Relaxed surfaces of AgCrHfS4 (Imma)

Miller indices refer to the conventional cell with roughly a = 7.4 Å, b = 7.4 Å, c = 10.4 Å. A slab's termination, or an adsorbate's site, needn't be the most stable one. Unless it was free, the lattice is the bulk crystal's, which may come from another functional.

A (110) slab (8 Ag, 8 Cr, 8 Hf and 32 S atoms), relaxed in r2SCAN:
56
Lattice="10.381 0 0 0 10.489 0 0 0 25.4879" pbc="T T F"
S 5.435 5.224 8.539
Ag 6.39 9.084 8.492
S 2.566 8.112 8.602
S 7.513 2.795 8.676
S 0.157 10.252 8.654
S 4.868 0.318 8.767
S 10.272 5.257 8.892
S 8.044 7.521 8.908
Cr 7.757 5.108 9.048
S 2.572 2.456 9.053
Hf 5.088 2.902 9.144
Hf 0.222 7.86 9.146
Cr 2.46 10.48 9.058
Ag 9.003 1.26 9.882
Ag 3.812 6.449 9.99
S 2.712 0.153 11.35
Hf 0.057 4.99 11.338
S 7.887 5.379 11.343
Hf 5.287 10.352 11.309
Cr 7.804 7.789 11.428
S 5.001 2.483 11.517
Cr 2.562 2.558 11.487
S 10.253 7.608 11.524
S 5.332 7.868 11.505
S 7.768 10.249 11.549
S 0.101 2.512 11.605
S 2.55 5.006 11.639
Ag 1.466 9.079 12.713
Ag 6.656 3.844 12.776
S 2.577 2.674 13.94
S 7.741 7.916 13.851
S 5.292 10.411 13.884
S 0.141 5.054 13.984
S 5.062 5.314 13.966
Cr 7.753 10.364 14.003
S 10.192 10.44 13.972
S 7.903 2.281 14.14
Cr 2.613 5.133 14.061
S 2.697 7.544 14.146
Hf 0.096 2.571 14.18
Hf 5.248 7.932 14.152
Ag 9.003 6.473 15.5
Ag 3.813 1.173 15.606
Hf 5.412 5.063 16.344
Hf 10.28 10.021 16.345
Cr 7.65 2.442 16.431
Cr 2.566 7.815 16.442
S 7.763 10.466 16.436
S 2.854 5.402 16.581
S 5.082 7.666 16.597
S 10.058 2.117 16.723
S 5.347 2.671 16.835
S 2.323 10.128 16.814
S 7.757 4.81 16.888
Ag 1.198 3.84 16.997
S 0.245 7.699 16.95

A (110) slab (8 Ag, 8 Cr, 8 Hf and 32 S atoms), relaxed in r2SCAN with the first 28 atoms held:
56
Lattice="10.381 0 0 0 10.489 0 0 0 24.3594" pbc="T T F"
S 7.719 2.618 10.122
S 2.528 7.863 10.122
S 5.328 4.979 10.227
S 0.137 10.223 10.227
Hf 5.191 2.433 10.304
Cr 7.786 5.056 10.304
Hf 0 7.678 10.304
Cr 2.595 10.3 10.304
S 10.244 5.132 10.382
S 5.053 10.377 10.382
S 2.662 2.248 10.487
S 7.853 7.493 10.487
Ag 8.958 1.103 11.615
Ag 3.767 6.348 11.615
S 7.853 5.203 12.744
S 2.662 10.447 12.744
S 5.053 2.319 12.849
S 10.244 7.563 12.849
Cr 2.595 2.396 12.926
Hf 0 5.018 12.926
Cr 7.786 7.64 12.926
Hf 5.191 10.262 12.926
S 0.137 2.472 13.004
S 5.328 7.717 13.004
S 2.528 4.833 13.109
S 7.719 10.077 13.109
Ag 6.614 3.688 14.237
Ag 1.423 8.932 14.237
S 10.158 2.318 7.412
S 4.967 7.563 7.412
S 7.934 0.052 7.482
S 2.744 5.296 7.482
Cr 7.815 2.417 7.844
S 5.312 2.541 7.813
Hf 5.182 5.161 7.831
Cr 2.624 7.662 7.844
S 0.121 7.786 7.813
Hf 10.372 10.406 7.831
S 7.735 4.891 7.854
S 2.544 10.136 7.854
Ag 1.344 3.696 8.751
Ag 6.534 8.94 8.751
Hf 10.335 2.223 15.38
Cr 2.634 4.98 15.401
Hf 5.145 7.468 15.38
Cr 7.825 10.225 15.401
S 2.516 2.542 15.482
S 7.706 7.786 15.482
S 0.174 4.832 15.551
S 5.364 10.076 15.551
S 7.898 2.117 15.821
S 5.002 5.055 15.826
S 2.707 7.361 15.821
S 10.192 10.3 15.826
Ag 4.995 2.105 15.936
Ag 10.186 7.35 15.936

A (001) slab (4 Ag, 4 Cr, 4 Hf and 16 S atoms), relaxed in r2SCAN with the first 14 atoms held:
28
Lattice="7.3632 0 0 0 7.4701 0 0 0 24.0949" pbc="T T F"
S 0 0.26 10.166
Cr 1.841 1.868 10.233
Cr 5.522 1.868 10.233
S 0 3.475 10.166
S 3.682 0.26 10.299
S 3.682 3.475 10.299
Ag 0 5.603 11.404
S 1.95 1.868 12.691
S 5.413 1.868 12.691
Hf 3.682 0 12.828
Hf 3.682 3.735 12.828
S 1.95 5.603 12.965
S 5.413 5.603 12.965
Ag 0 1.868 14.251
S 1.628 5.603 7.343
S 5.735 5.603 7.343
S 1.732 1.868 7.689
S 5.632 1.868 7.689
Hf 0 3.748 7.794
Hf 0 7.457 7.794
Ag 3.682 5.603 8.808
Cr 1.698 5.603 15.255
Cr 5.666 5.603 15.255
S 3.682 4.133 15.407
S 3.682 7.072 15.407
S 0 4.051 15.541
S 0 7.154 15.541
Ag 3.682 1.868 15.702

A (101) slab (8 Ag, 8 Cr, 8 Hf and 32 S atoms), relaxed in r2SCAN:
56
Lattice="7.4701 0 0 0 12.7273 0 0 0 27.0117" pbc="T T F"
Cr 1.868 1.177 8.117
Ag 5.603 11.715 8.666
S 5.603 9.358 8.908
S 4.097 6.249 8.958
S 7.108 6.249 8.958
S 1.868 9.594 8.994
S 0.225 0.081 9.108
S 3.51 0.081 9.108
S 1.868 3.142 9.155
S 5.603 3.107 9.209
Ag 1.868 5.738 9.388
Hf 0.005 8.339 10.212
Hf 3.73 8.339 10.212
Cr 5.603 5.265 10.507
Cr 1.868 11.541 10.505
Hf 3.809 2.219 10.724
Hf 7.396 2.219 10.724
S 5.603 7.373 11.704
S 1.868 0.942 11.842
S 1.868 7.62 11.905
S 0.248 10.434 11.856
S 3.487 10.434 11.856
S 5.603 1.168 12.109
S 3.976 4.227 12.091
S 7.229 4.227 12.091
Ag 5.603 11.411 12.673
Ag 1.868 5.324 12.839
Cr 1.868 9.506 13.368
Cr 5.603 3.168 13.644
Ag 5.603 7.35 14.173
Ag 1.868 1.262 14.338
S 0.241 8.446 14.921
S 3.494 8.446 14.921
S 1.868 11.506 14.902
S 5.603 5.053 15.106
S 3.983 2.239 15.155
S 7.222 2.239 15.155
S 5.603 11.731 15.169
S 1.868 5.3 15.307
Hf 0.074 10.454 16.287
Hf 3.661 10.454 16.287
Cr 5.603 1.132 16.506
Cr 1.868 7.407 16.505
Hf 3.74 4.334 16.8
Hf 7.465 4.334 16.8
Ag 5.603 6.935 17.62
S 1.868 9.567 17.802
S 5.603 9.532 17.857
S 3.96 12.593 17.903
S 7.245 12.593 17.903
S 5.603 3.079 18.018
S 1.868 3.316 18.104
S 0.361 6.424 18.054
S 3.374 6.424 18.054
Ag 1.868 0.958 18.346
Cr 5.603 11.497 18.895

A (103) slab (16 Ag, 16 Cr, 16 Hf and 64 S atoms, net moment 0.3 μB), relaxed in r2SCAN with the first 44 atoms held:
112
Lattice="7.4701 0 0 0 24.4073 0 0 0 27.5444" pbc="T T F"
Hf 0 3.291 11.493
Hf 3.735 3.291 11.493
Cr 5.603 9.393 11.493
Hf 0 15.495 11.493
Hf 3.735 15.495 11.493
Cr 1.868 21.596 11.493
Ag 1.868 11.557 11.77
Ag 5.603 23.761 11.77
S 1.868 1.665 12.105
S 5.603 13.869 12.105
S 3.995 7.755 12.336
S 7.21 7.755 12.336
S 0.26 19.959 12.336
S 3.475 19.959 12.336
S 5.603 1.782 12.353
S 1.868 13.986 12.353
Cr 5.603 6.061 13.058
Cr 1.868 18.264 13.058
S 3.995 4.366 13.781
S 7.21 4.366 13.781
S 5.603 10.339 13.764
S 0.26 16.57 13.781
S 3.475 16.57 13.781
S 1.868 22.543 13.764
S 1.868 10.456 14.012
S 5.603 22.66 14.012
Ag 1.868 0.564 14.347
Ag 5.603 12.768 14.347
Cr 5.603 2.729 14.624
Hf 0 8.831 14.624
Hf 3.735 8.831 14.624
Cr 1.868 14.932 14.624
Hf 0 21.034 14.624
Hf 3.735 21.034 14.624
Ag 1.868 4.893 14.902
Ag 5.603 17.097 14.902
S 5.603 7.205 15.237
S 1.868 19.409 15.237
S 3.995 1.091 15.468
S 7.21 1.091 15.468
S 1.868 7.322 15.485
S 0.26 13.295 15.468
S 3.475 13.295 15.468
S 5.603 19.526 15.485
S 5.604 23.476 6.982
S 1.842 11.075 7.1
S 2.999 5.101 7.299
S 1.873 24.005 7.646
S 5.595 11.567 7.67
S 1.869 20.735 7.745
Hf 3.747 22.364 8.277
Hf 7.461 22.37 8.276
Ag 5.688 1.063 8.366
Hf 0.009 10.082 8.544
Hf 3.699 10.12 8.548
Ag 1.869 12.974 8.546
Cr 2.065 3.773 8.675
S 5.606 20.728 8.746
Ag 4.6 6.118 8.783
Cr 5.601 15.771 8.792
S 1.862 8.44 8.891
S 5.57 8.447 9.074
S 3.589 2.108 9.238
S 0.242 2.212 9.203
S 3.834 14.31 9.211
S 7.368 14.311 9.21
Ag 1.87 19.248 9.6
Cr 1.875 0.526 9.888
Cr 5.603 12.762 9.896
S 0.25 23.188 10.55
S 3.485 23.184 10.552
S 1.867 4.852 10.737
S 4.011 11.081 10.729
S 7.195 11.069 10.718
S 5.603 17.079 10.737
S 5.603 4.926 10.817
S 1.868 17.147 10.801
Ag 5.602 19.646 11.011
Ag 1.869 7.372 11.111
Cr 1.863 11.646 16.209
Cr 5.654 23.784 16.228
S 1.87 15.871 16.833
S 5.593 3.706 16.907
S 3.428 9.836 16.939
S 0.216 9.946 16.874
S 4.005 22.104 16.916
S 7.252 22.111 16.924
S 5.605 15.838 16.985
S 1.975 3.75 17.095
Hf 3.863 2.012 17.63
Ag 5.177 6.184 17.633
Cr 1.731 8.183 17.606
Cr 5.615 20.302 17.621
Ag 1.894 23.158 17.636
Ag 5.538 10.789 17.689
Ag 1.877 18.334 17.68
Hf 0.089 2.214 17.92
Hf 0.026 14.336 17.896
Hf 3.714 14.331 17.894
S 1.868 12.676 18.433
S 5.679 0.542 18.461
S 7.382 7.058 18.536
S 4.137 18.85 18.524
S 7.088 18.846 18.525
Cr 1.248 5.317 18.678
S 1.995 0.879 18.829
S 3.066 6.712 18.814
S 5.604 12.946 18.769
Cr 5.606 16.987 18.956
S 0.127 3.783 19.826
S 3.842 15.891 19.775
S 7.368 15.888 19.78

A (001) slab (8 Ag, 8 Cr, 8 Hf and 32 S atoms), relaxed in r2SCAN:
56
Lattice="7.3632 0 0 0 14.9402 0 0 0 25.5147" pbc="T T F"
S 0 0.39 7.269
S 0 3.345 7.269
S 3.682 0.225 7.564
S 3.682 3.51 7.564
Cr 1.785 1.868 7.729
Cr 5.578 1.868 7.729
Ag 0 4.973 8.988
Ag 0 13.702 8.988
Hf 3.682 3.827 9.969
S 2.026 9.338 10.019
S 5.337 9.338 10.019
Hf 3.682 14.848 9.969
S 2.004 1.868 10.052
S 5.359 1.868 10.052
S 1.965 5.727 10.286
S 5.398 5.727 10.286
S 1.965 12.948 10.286
S 5.398 12.948 10.286
Hf 3.682 7.583 10.539
Hf 3.682 11.092 10.539
Ag 0 1.868 11.469
Ag 0 9.338 11.552
S 0 4.034 12.602
S 3.682 3.983 12.602
S 0 14.641 12.602
S 3.682 14.693 12.602
Cr 1.841 5.603 12.757
Cr 5.522 5.603 12.757
Cr 1.841 13.073 12.757
Cr 5.522 13.073 12.757
S 0 7.223 12.912
S 3.682 7.171 12.912
S 0 11.453 12.912
S 3.682 11.504 12.912
Ag 3.682 1.868 13.962
Ag 3.682 9.338 14.046
Hf 0 0.113 14.975
Hf 0 3.622 14.975
S 1.717 5.478 15.229
S 5.647 5.478 15.229
S 1.717 13.197 15.229
S 5.647 13.197 15.229
S 1.655 1.868 15.495
S 5.708 1.868 15.495
Hf 0 7.378 15.546
S 1.677 9.338 15.463
S 5.686 9.338 15.463
Hf 0 11.297 15.546
Ag 3.682 6.232 16.527
Ag 3.682 12.443 16.527
Cr 1.897 9.338 17.786
Cr 5.467 9.338 17.786
S 0 7.695 17.95
S 0 10.98 17.95
S 3.682 7.86 18.246
S 3.682 10.815 18.246
